Relaxed point defects in TiW2B4 (Immm)

Each is one defect in a periodic cell, named by the atoms that it adds and removes. Nearby atoms may have rearranged, and its site needn't be the most stable one. Unless it was free, the lattice is the bulk crystal's, which may come from another functional.

One interstitial H atom (B16HTi4W8), relaxed in r2SCAN with the lattice free:
29
Lattice="-0.0004 -6.3693 0.001 -6.1435 3.1842 -0.0026 -10.753 11.1466 -6.8971" pbc="T T T"
B -12.289 6.365 -6.049
B -15.353 9.55 -6.024
B -12.288 9.553 -6.005
B -15.36 12.737 -6.025
B -13.841 6.366 -5.099
B -10.733 6.368 -5.098
B -13.827 9.554 -5.103
B -10.746 9.552 -5.102
W -12.286 4.859 -4.352
W -9.215 4.775 -4.327
W -12.286 7.875 -4.35
W -9.214 7.959 -4.332
H -6.144 -0.001 -3.5
W -7.707 0.005 -2.556
W -4.579 -0.003 -2.559
W -7.689 3.176 -2.575
W -4.595 3.183 -2.576
B -6.142 -1.621 -1.8
B -3.071 -1.595 -1.815
B -6.141 1.614 -1.789
B -3.07 1.59 -1.826
B -1.536 -4.783 -0.891
B -4.605 -1.598 -0.884
B -1.534 -1.59 -0.871
B -4.607 1.594 -0.883
Ti -3.069 -3.189 -0.002
Ti -6.141 -0.004 -0.003
Ti -3.072 -0.001 -0.003
Ti -6.14 3.183 -0.007
